Relaxed crystal structures

HgAsP (Pna21), relaxed in r2SCAN+rVV10:
{"group": "Pna2_1", "cell": {"a": 9.988, "b": 5.609, "c": 5.284}, "sites": [["Hg", "4a", 0.1733, 0.1415, 0.2606], ["P", "4a", 0.1221, 0.4406, 0.6013], ["As", "4a", 0.9909, 0.2535, 0.9081]]}

HgAsP (P41212), relaxed in r2SCAN+rVV10:
{"group": "P4_12_12", "cell": {"a": 5.427, "c": 20.008}, "sites": [["Hg", "8b", 0.8822, 0.3815, 0.0374], ["P", "8b", 0.1937, 0.7074, 0.0649], ["As", "8b", -0.0017, 1.0199, 0.1257]]}

Hg4As3P5 (P1), relaxed in r2SCAN+rVV10:
{"group": "P1", "cell": {"a": 9.952, "b": 5.557, "c": 5.244, "alpha": 90.08, "beta": 89.96, "gamma": 89.81}, "sites": [["Hg", "1a", 0.17, 0.133, 0.2606], ["Hg", "1a", 0.8207, 0.8536, 0.7606], ["Hg", "1a", 0.6577, 0.3758, 0.2628], ["Hg", "1a", 0.3288, 0.6312, 0.7541], ["P", "1a", 0.1187, 0.4379, 0.6018], ["P", "1a", 0.8714, 0.5543, 0.1043], ["P", "1a", 0.6154, 0.0505, 0.5929], ["P", "1a", 0.377, 0.9259, 0.1111], ["As", "1a", 0.9867, 0.2476, 0.9085], ["As", "1a", 0.0042, 0.7444, 0.408], ["As", "1a", 0.4849, 0.2346, 0.9064], ["P", "1a", 0.5035, 0.76, 0.4119]]}

HgAsP (P4322), relaxed in r2SCAN+rVV10:
{"group": "P4_322", "cell": {"a": 7.796, "c": 4.595}, "sites": [["Hg", "4c", 0.2157, 0.2157, 0.625], ["P", "4a", 0, 0.3278, 0], ["As", "4b", 0.5, 0.1937, 0]]}

HgAsP (C2221), relaxed in r2SCAN+rVV10:
{"group": "C222_1", "cell": {"a": 11.219, "b": 10.922, "c": 4.646}, "sites": [["Hg", "4a", 0.1736, 0, 0], ["Hg", "4b", 0, 0.6988, 0.25], ["P", "8c", 0.1532, 0.1681, 0.3538], ["As", "8c", 0.3322, 0.8524, 0.3943]]}

Hg2AsP3 (Pc), relaxed in r2SCAN+rVV10:
{"group": "Pc", "cell": {"a": 5.208, "b": 5.515, "c": 9.895, "beta": 89.95}, "sites": [["Hg", "2a", 0.2628, 0.1356, 0.6577], ["Hg", "2a", 0.7524, 0.384, 0.327], ["P", "2a", 0.5917, 0.8046, 0.6156], ["P", "2a", 0.1111, 0.6804, 0.3736], ["As", "2a", 0.9056, 0.99, 0.4841], ["P", "2a", 0.4098, 0.5139, 0.5022]]}

Hg2AsP3 (P21), relaxed in r2SCAN+rVV10:
{"group": "P2_1", "cell": {"a": 5.508, "b": 5.201, "c": 9.919, "beta": 89.72}, "sites": [["Hg", "2a", 0.1374, 0.2606, 0.1759], ["Hg", "2a", 0.3858, 0.2574, 0.6567], ["P", "2a", 0.4427, 0.6044, 0.1252], ["As", "2a", 0.2501, 0.9083, 0.9913], ["P", "2a", 0.0642, 0.6027, 0.6163], ["P", "2a", 0.2287, 0.9103, 0.4915]]}

Hg4As3P5 (P1), relaxed in r2SCAN+rVV10:
{"group": "P1", "cell": {"a": 7.886, "b": 7.688, "c": 4.63, "alpha": 89.35, "beta": 89.26, "gamma": 88.83}, "sites": [["Hg", "1a", 0.1736, 0.1736, 0], ["Hg", "1a", 0.8209, 0.819, 0.4898], ["Hg", "1a", 0.3011, 0.6752, 0.255], ["Hg", "1a", 0.699, 0.2866, 0.7463], ["P", "1a", 0.9811, 0.3173, 0.3556], ["P", "1a", 0.0118, 0.6708, 0.8365], ["P", "1a", 0.6673, 0.0072, 0.1408], ["P", "1a", 0.3135, 0.9771, 0.6477], ["As", "1a", 0.4732, 0.1816, 0.3935], ["As", "1a", 0.5115, 0.8037, 0.8918], ["As", "1a", 0.8106, 0.5134, 0.0979], ["P", "1a", 0.1608, 0.4746, 0.5966]]}
